Relaxed structures from a DFT study of Cl at the Σ9 (221)[1-10] symmetric tilt grain boundary in bcc Mo

They can include metastable forms and reference structures, such as a clean host or a free molecule. Learned potentials proposed many of the starting structures, and made any amorphous part.

A slab (1 Cl and 144 Mo atoms), relaxed in r2SCAN with the first 21 atoms held:
145
Lattice="6.6838 6.6838 0 -6.6838 6.6838 0 0 0 37.46" pbc="T T F"
Mo -2.228 5.254 17.166
Mo 2.228 5.254 17.166
Mo 0 11.938 17.166
Mo -4.456 6.879 17.912
Mo 0 6.879 17.912
Mo 4.456 6.879 17.912
Mo 0 1.674 18.195
Mo -2.228 8.359 18.195
Mo 2.228 8.358 18.195
Mo 0 4.345 19.529
Mo -2.228 5.859 19.489
Mo 2.228 5.86 19.489
Mo -2.228 11.029 19.529
Mo 2.228 11.029 19.529
Mo 0 12.543 19.489
Mo -2.228 2.831 19.951
Mo 2.228 2.831 19.951
Mo 0 9.515 19.951
Mo 0 1.417 20.765
Mo -2.228 8.102 20.765
Mo 2.228 8.101 20.765
Mo 0 0.929 6.494
Mo -2.228 7.613 6.494
Mo 2.228 7.613 6.494
Mo -2.228 2.35 6.952
Mo 2.228 2.35 6.952
Mo 0 9.034 6.952
Mo 0 3.864 7.424
Mo -2.228 10.548 7.424
Mo 2.228 10.548 7.424
Mo -2.228 5.331 7.859
Mo 2.228 5.33 7.859
Mo 0 12.014 7.859
Mo -4.456 6.792 8.299
Mo 0 6.792 8.299
Mo 4.456 6.792 8.299
Mo 0 1.588 8.869
Mo -2.228 8.272 8.869
Mo 2.228 8.272 8.869
Mo -2.228 3.066 9.407
Mo 2.228 3.066 9.406
Mo 0 9.749 9.406
Mo -4.456 4.556 9.911
Mo 0 4.556 9.911
Mo 4.456 4.556 9.911
Mo -2.228 6.049 10.45
Mo 2.228 6.05 10.45
Mo 0 12.733 10.45
Mo -4.456 7.539 10.977
Mo 0 7.539 10.977
Mo 4.456 7.539 10.977
Mo 0 2.344 11.538
Mo -2.228 9.028 11.538
Mo 2.228 9.028 11.538
Mo -2.228 3.833 12.051
Mo 2.228 3.833 12.051
Mo 0 10.517 12.051
Mo -4.456 5.326 12.56
Mo 0 5.326 12.56
Mo 4.456 5.326 12.56
Mo 0 0.123 13.099
Mo -2.228 6.807 13.098
Mo 2.228 6.807 13.098
Mo -4.456 8.284 13.627
Mo 0 8.284 13.627
Mo 4.456 8.284 13.627
Mo 0 3.094 14.129
Mo -2.228 9.778 14.129
Mo 2.228 9.778 14.129
Mo -2.228 4.568 14.645
Mo 2.228 4.568 14.645
Mo 0 11.252 14.645
Mo -4.456 6.059 15.197
Mo 0 6.059 15.197
Mo 4.456 6.059 15.197
Mo 0 0.858 15.712
Mo -2.228 7.542 15.712
Mo 2.228 7.542 15.712
Mo -2.228 2.338 16.265
Mo 2.228 2.338 16.265
Mo 0 9.022 16.265
Mo 0 3.827 16.749
Mo -2.228 10.512 16.748
Mo 2.228 10.511 16.749
Mo -4.456 6.591 21.269
Mo -0.001 6.59 21.27
Mo 4.455 6.59 21.267
Mo -2.229 5.026 21.813
Mo 2.227 5.025 21.812
Mo 0.001 11.709 21.813
Mo -0.002 3.573 22.23
Mo -2.228 10.259 22.23
Mo 2.228 10.258 22.231
Mo -4.456 8.777 22.796
Mo 0 8.778 22.796
Mo 4.456 8.778 22.795
Mo -0.001 0.629 23.348
Mo 2.227 7.312 23.347
Mo -2.229 7.314 23.351
Mo -4.456 5.809 23.849
Mo -0.002 5.81 23.849
Mo 4.455 5.81 23.845
Mo -2.231 4.324 24.363
Mo 2.227 4.323 24.36
Mo 0.001 11.008 24.362
Mo -0.002 2.847 24.899
Mo -2.228 9.527 24.902
Mo 2.229 9.531 24.899
Mo -4.458 8.038 25.413
Mo 0 8.041 25.412
Mo 4.453 8.04 25.41
Mo 2.226 6.545 25.929
Mo -2.229 6.551 25.937
Mo 0.002 13.231 25.93
Mo -4.453 5.062 26.496
Mo -0.005 5.057 26.485
Mo 4.458 5.06 26.482
Mo -2.232 3.568 27.026
Mo 2.228 3.565 27.019
Mo 0.008 10.251 27.017
Mo -0.005 2.073 27.542
Mo -2.222 8.769 27.545
Mo 2.23 8.763 27.548
Mo 4.452 7.264 28.05
Mo -4.46 7.276 28.073
Mo 0.006 7.268 28.059
Mo -2.238 5.81 28.604
Mo 2.231 5.787 28.582
Mo -0.002 12.47 28.588
Mo -2.224 10.989 29.149
Mo -0.012 4.299 29.161
Mo 2.253 11.015 29.205
Mo -2.221 2.843 29.623
Mo 2.221 2.849 29.584
Mo -0.007 9.523 29.6
Mo 0.006 1.379 30.046
Mo 2.234 8.077 30.047
Mo -2.194 8.07 30.076
Mo 0.074 6.543 30.501
Mo 4.446 6.549 30.502
Mo -4.571 6.559 30.584
Mo -2.18 5.147 30.956
Mo 2.233 5.117 30.959
Mo -0.026 11.796 30.971
Cl -3.031 7.059 32.476

A slab (1 Cl and 144 Mo atoms), relaxed in r2SCAN with the first 21 atoms held:
145
Lattice="6.6838 6.6838 0 -6.6838 6.6838 0 0 0 37.46" pbc="T T F"
Mo -2.228 5.254 17.166
Mo 2.228 5.254 17.166
Mo 0 11.938 17.166
Mo -4.456 6.879 17.912
Mo 0 6.879 17.912
Mo 4.456 6.879 17.912
Mo 0 1.674 18.195
Mo -2.228 8.359 18.195
Mo 2.228 8.358 18.195
Mo 0 4.345 19.529
Mo -2.228 5.859 19.489
Mo 2.228 5.86 19.489
Mo -2.228 11.029 19.529
Mo 2.228 11.029 19.529
Mo 0 12.543 19.489
Mo -2.228 2.831 19.951
Mo 2.228 2.831 19.951
Mo 0 9.515 19.951
Mo 0 1.417 20.765
Mo -2.228 8.102 20.765
Mo 2.228 8.101 20.765
Cl 2.968 4.393 5.503
Mo 0.025 0.929 6.49
Mo -2.191 7.569 6.5
Mo 2.23 7.652 6.468
Mo 2.15 2.362 6.91
Mo 0.015 9.011 6.948
Mo -2.248 2.341 6.96
Mo -0.061 3.846 7.439
Mo -2.149 10.512 7.386
Mo 2.223 10.536 7.428
Mo 2.213 5.338 7.829
Mo -2.237 5.332 7.856
Mo -0.004 12 7.863
Mo -4.456 6.786 8.299
Mo 0.01 6.776 8.31
Mo 4.464 6.791 8.33
Mo -2.243 8.28 8.848
Mo 0.005 1.58 8.87
Mo 2.229 8.263 8.871
Mo -2.231 3.062 9.416
Mo 2.226 3.066 9.395
Mo 0.003 9.743 9.416
Mo -4.455 4.553 9.918
Mo -0.001 4.557 9.915
Mo 4.449 4.56 9.899
Mo -2.227 6.047 10.456
Mo 2.223 6.05 10.454
Mo 0.004 12.728 10.455
Mo -4.452 7.539 10.973
Mo -0.004 7.538 10.977
Mo 4.458 7.537 10.976
Mo 0.002 2.343 11.538
Mo -2.23 9.031 11.529
Mo 2.227 9.027 11.542
Mo 2.229 3.832 12.044
Mo -2.227 3.832 12.052
Mo -0.004 10.516 12.051
Mo -4.455 5.324 12.562
Mo 0 5.325 12.563
Mo 4.457 5.323 12.562
Mo 0.001 0.123 13.097
Mo -2.229 6.807 13.098
Mo 2.229 6.805 13.095
Mo -4.454 8.283 13.626
Mo -0.001 8.283 13.627
Mo 4.456 8.282 13.629
Mo 0.001 3.094 14.127
Mo -2.228 9.777 14.128
Mo 2.228 9.777 14.129
Mo -2.228 4.567 14.647
Mo 2.229 4.567 14.645
Mo 0.001 11.25 14.647
Mo -4.456 6.059 15.197
Mo 0 6.059 15.195
Mo 4.456 6.059 15.196
Mo 0.001 0.857 15.713
Mo -2.228 7.542 15.712
Mo 2.228 7.541 15.712
Mo -2.227 2.338 16.265
Mo 2.227 2.339 16.264
Mo 0 9.022 16.264
Mo 0.001 3.827 16.748
Mo -2.228 10.511 16.75
Mo 2.229 10.51 16.75
Mo -4.456 6.591 21.27
Mo 0 6.591 21.27
Mo 4.456 6.591 21.27
Mo -2.228 5.026 21.813
Mo 2.228 5.025 21.813
Mo 0 11.709 21.813
Mo 0 3.574 22.231
Mo -2.228 10.258 22.231
Mo 2.228 10.258 22.231
Mo -4.456 8.778 22.796
Mo 0 8.778 22.796
Mo 4.456 8.778 22.796
Mo 0 0.629 23.35
Mo -2.228 7.313 23.35
Mo 2.228 7.313 23.35
Mo -4.456 5.81 23.847
Mo 0 5.81 23.847
Mo 4.455 5.811 23.847
Mo -2.228 4.325 24.363
Mo 2.227 4.325 24.363
Mo 0 11.009 24.363
Mo -0.001 2.848 24.899
Mo -2.229 9.532 24.899
Mo 2.228 9.532 24.899
Mo -4.456 8.042 25.414
Mo -0.001 8.042 25.414
Mo 4.455 8.042 25.414
Mo -2.229 6.549 25.931
Mo 2.227 6.549 25.932
Mo -0.001 13.233 25.932
Mo -4.457 5.061 26.486
Mo -0.001 5.061 26.486
Mo 4.455 5.061 26.486
Mo -2.229 3.57 27.018
Mo 2.227 3.57 27.018
Mo -0.001 10.254 27.018
Mo -0.001 2.081 27.551
Mo -2.229 8.765 27.551
Mo 2.227 8.765 27.551
Mo -4.457 7.271 28.061
Mo -0.001 7.271 28.061
Mo 4.455 7.271 28.061
Mo -2.229 5.795 28.597
Mo 2.227 5.795 28.597
Mo -0.001 12.479 28.597
Mo -0.001 4.313 29.167
Mo -2.229 10.997 29.167
Mo 2.227 10.997 29.167
Mo -2.229 2.856 29.606
Mo 2.227 2.856 29.606
Mo -0.001 9.54 29.606
Mo -0.001 1.389 30.042
Mo -2.229 8.072 30.042
Mo 2.227 8.072 30.042
Mo -4.457 6.561 30.513
Mo -0.001 6.561 30.512
Mo 4.455 6.561 30.513
Mo -2.229 5.134 30.969
Mo 2.227 5.134 30.969
Mo -0.001 11.818 30.969

A slab (1 Cl and 143 Mo atoms), relaxed in r2SCAN with the first 21 atoms held:
144
Lattice="6.6838 6.6838 0 -6.6838 6.6838 0 0 0 37.46" pbc="T T F"
Mo -2.228 5.254 17.166
Mo 2.228 5.254 17.166
Mo 0 11.938 17.166
Mo -4.456 6.879 17.912
Mo 0 6.879 17.912
Mo 4.456 6.879 17.912
Mo 0 1.674 18.195
Mo -2.228 8.359 18.195
Mo 2.228 8.358 18.195
Mo 0 4.345 19.529
Mo -2.228 5.859 19.489
Mo 2.228 5.86 19.489
Mo -2.228 11.029 19.529
Mo 2.228 11.029 19.529
Mo 0 12.543 19.489
Mo -2.228 2.831 19.951
Mo 2.228 2.831 19.951
Mo 0 9.515 19.951
Mo 0 1.417 20.765
Mo -2.228 8.102 20.765
Mo 2.228 8.101 20.765
Mo 0.007 0.913 6.517
Mo -2.235 7.597 6.517
Mo 2.228 2.334 6.963
Mo -2.148 2.404 6.986
Mo -0.08 9.088 6.986
Mo -0.023 3.861 7.436
Mo -2.205 10.545 7.436
Mo 2.228 10.544 7.451
Mo 2.228 5.313 7.911
Mo -2.225 5.353 7.871
Mo -0.002 12.037 7.871
Mo -4.456 6.795 8.329
Mo 0.031 6.797 8.33
Mo 4.425 6.797 8.33
Mo 2.228 8.267 8.773
Mo 0.003 1.59 8.886
Mo -2.231 8.274 8.885
Mo -2.219 3.06 9.408
Mo 2.228 3.08 9.406
Mo -0.009 9.743 9.408
Mo -4.456 4.544 9.896
Mo -0.016 4.559 9.927
Mo 4.472 4.559 9.927
Mo 2.228 6.051 10.442
Mo -2.224 6.049 10.458
Mo -0.004 12.732 10.458
Mo -4.456 7.524 10.986
Mo 0.008 7.536 10.967
Mo 4.448 7.536 10.967
Mo 0.003 2.348 11.541
Mo -2.231 9.031 11.541
Mo 2.228 9.021 11.502
Mo 2.228 3.833 12.047
Mo -2.233 3.83 12.056
Mo 0.005 10.514 12.056
Mo -4.456 5.318 12.564
Mo 0.001 5.326 12.566
Mo 4.455 5.326 12.566
Mo -0.006 0.126 13.1
Mo -2.222 6.809 13.1
Mo 2.228 6.805 13.092
Mo -4.456 8.282 13.633
Mo 0.007 8.287 13.62
Mo 4.449 8.287 13.621
Mo 0.001 3.095 14.13
Mo -2.229 9.778 14.13
Mo 2.228 9.777 14.141
Mo -2.229 4.568 14.646
Mo 2.228 4.568 14.646
Mo 0.001 11.252 14.646
Mo -4.456 6.062 15.193
Mo 0.002 6.059 15.198
Mo 4.454 6.059 15.198
Mo -0.003 0.857 15.711
Mo -2.225 7.541 15.711
Mo 2.228 7.542 15.71
Mo -2.226 2.336 16.268
Mo 2.228 2.337 16.268
Mo -0.002 9.02 16.268
Mo 0 3.827 16.748
Mo -2.228 10.511 16.748
Mo 2.228 10.511 16.745
Mo -4.455 6.589 21.268
Mo 0.002 6.59 21.269
Mo 4.456 6.591 21.269
Mo -2.227 5.026 21.812
Mo 2.229 5.026 21.813
Mo 0 11.71 21.813
Mo 0.002 3.574 22.23
Mo -2.228 10.259 22.231
Mo 2.228 10.259 22.229
Mo -4.456 8.778 22.795
Mo 0 8.779 22.796
Mo 4.456 8.778 22.796
Mo 0.001 0.629 23.348
Mo -2.227 7.313 23.347
Mo 2.229 7.314 23.351
Mo -4.455 5.811 23.845
Mo 0.002 5.811 23.849
Mo 4.456 5.81 23.849
Mo -2.227 4.323 24.36
Mo 2.231 4.324 24.363
Mo 0 11.009 24.362
Mo 0.002 2.847 24.9
Mo -2.229 9.532 24.899
Mo 2.228 9.528 24.902
Mo -4.453 8.041 25.41
Mo 0 8.041 25.412
Mo 4.458 8.039 25.413
Mo -2.226 6.546 25.929
Mo 2.229 6.552 25.937
Mo -0.002 13.232 25.93
Mo -4.457 5.06 26.483
Mo 0.005 5.058 26.485
Mo 4.453 5.063 26.496
Mo -2.228 3.565 27.019
Mo 2.232 3.569 27.026
Mo -0.008 10.251 27.017
Mo 0.005 2.074 27.542
Mo -2.23 8.764 27.548
Mo 2.221 8.77 27.545
Mo -4.452 7.265 28.05
Mo -0.007 7.268 28.059
Mo 4.46 7.276 28.073
Mo -2.23 5.787 28.582
Mo 2.238 5.811 28.604
Mo 0.002 12.471 28.588
Mo 2.224 10.989 29.15
Mo 0.012 4.3 29.161
Mo -2.252 11.015 29.205
Mo -2.221 2.85 29.584
Mo 2.222 2.844 29.623
Mo 0.008 9.524 29.599
Mo -0.005 1.379 30.046
Mo -2.234 8.078 30.047
Mo 2.195 8.072 30.075
Mo -4.445 6.55 30.502
Mo -0.075 6.544 30.502
Mo 4.572 6.558 30.584
Mo -2.231 5.118 30.959
Mo 2.181 5.147 30.956
Mo 0.026 11.796 30.971
Cl 3.037 7.048 32.482
